Relaxed structures: I41md TaP(001) on Im-3m W(110)

4 cells of TaP(001) on 6 of W(110), with [010] along [001]; the film is strained by +1.0% and −4.8% in the plane and +2.0% along its normal. The learned potential PET-MAD placed the film on the substrate, for up to three pairs of terminations. DFT then relaxed up to 6 Å on each side of the interface, with the rest of the substrate held and the rest of the film rigid, and the same atoms of each slab alone.

The interface (20 P, 20 Ta and 36 W atoms), relaxed in r2SCAN+rVV10:
76
Lattice="1.8238 2.5792 0 -10.9426 7.7376 0 0 0 40.32" pbc="T T F"
W -1.823 1.292 7.169
W 0.913 1.292 7.169
W -5.47 3.871 7.169
W -2.735 3.871 7.169
W -9.118 6.451 7.169
W -6.382 6.451 7.169
W 0.001 0.001 9.32
W -3.646 2.58 9.32
W -0.911 2.58 9.32
W -7.294 5.16 9.32
W -4.558 5.16 9.32
W -8.206 7.739 9.32
W -1.824 1.29 11.548
W 0.912 1.29 11.548
W -5.471 3.869 11.548
W -2.736 3.869 11.548
W -9.119 6.448 11.548
W -6.383 6.448 11.548
W 0 0.001 13.784
W -0.913 2.578 13.784
W -7.295 5.159 13.784
W -4.56 5.158 13.784
W -1.826 5.156 13.775
W -8.205 7.74 13.774
W 0.909 1.3 16.023
W -2.739 3.864 15.992
W 0.002 3.858 16.024
W -6.373 6.449 16.024
W -3.659 6.446 16.024
W -9.116 6.453 15.992
W -1.866 5.099 18.17
W -8.166 7.797 18.171
W -0.893 2.592 18.281
W 1.805 2.567 18.28
W -4.554 5.18 18.281
W -5.478 7.715 18.281
Ta -3.132 3.304 20.611
Ta -8.722 7.004 20.61
Ta -0.456 1.286 20.696
Ta -5.928 5.154 20.696
P -0.902 3.583 21.625
P -3.613 5.499 21.625
P -6.418 7.389 21.626
P -9.128 9.305 21.625
Ta -1.818 2.263 23.586
Ta -4.552 4.196 23.586
Ta -7.302 6.113 23.587
Ta -10.036 8.047 23.586
P 0.456 2.575 24.56
P -2.273 4.519 24.56
P -5.015 6.444 24.56
P -7.758 8.369 24.56
Ta -0.912 3.542 26.441
Ta -3.648 5.477 26.441
Ta -6.383 7.411 26.441
Ta -9.119 9.346 26.441
P -0.455 1.286 27.427
P -3.19 3.22 27.427
P -5.926 5.154 27.427
P -8.662 7.089 27.427
Ta 0.459 2.574 29.344
Ta -2.277 4.508 29.344
Ta -5.013 6.442 29.344
Ta -7.748 8.377 29.344
P -1.821 2.252 30.328
P -4.556 4.187 30.328
P -7.292 6.121 30.328
P -10.027 8.055 30.328
Ta -0.456 1.278 32.252
Ta -3.192 3.212 32.252
Ta -5.928 5.146 32.252
Ta -8.663 7.081 32.252
P -0.913 3.536 33.225
P -3.649 5.47 33.225
P -6.384 7.404 33.225
P -9.12 9.339 33.225

The strained slab of I41md TaP(001) alone (20 P and 20 Ta atoms), relaxed in r2SCAN+rVV10:
40
Lattice="1.8238 2.5792 0 -10.9426 7.7376 0 0 0 25.6" pbc="T T F"
Ta -0.46 1.282 6.51
Ta -3.196 3.217 6.51
Ta -5.932 5.151 6.51
Ta -8.667 7.085 6.51
P -0.916 3.539 7.375
P -3.652 5.473 7.375
P -6.387 7.408 7.375
P -9.123 9.342 7.375
Ta -1.828 2.249 9.321
Ta -4.564 4.184 9.321
Ta -7.299 6.118 9.321
Ta -10.035 8.053 9.321
P 0.451 2.572 10.305
P -2.284 4.506 10.305
P -5.02 6.441 10.305
P -7.755 8.375 10.305
Ta -0.916 3.539 12.184
Ta -3.652 5.473 12.184
Ta -6.388 7.408 12.184
Ta -9.123 9.342 12.184
P -0.459 1.282 13.17
P -3.194 3.217 13.17
P -5.93 5.151 13.17
P -8.666 7.085 13.17
Ta 0.454 2.57 15.087
Ta -2.281 4.504 15.087
Ta -5.017 6.439 15.087
Ta -7.752 8.373 15.087
P -1.825 2.249 16.072
P -4.56 4.183 16.072
P -7.296 6.118 16.072
P -10.032 8.052 16.072
Ta -0.46 1.274 17.996
Ta -3.196 3.209 17.996
Ta -5.932 5.143 17.996
Ta -8.667 7.077 17.996
P -0.917 3.532 18.968
P -3.653 5.467 18.968
P -6.388 7.401 18.968
P -9.124 9.335 18.968
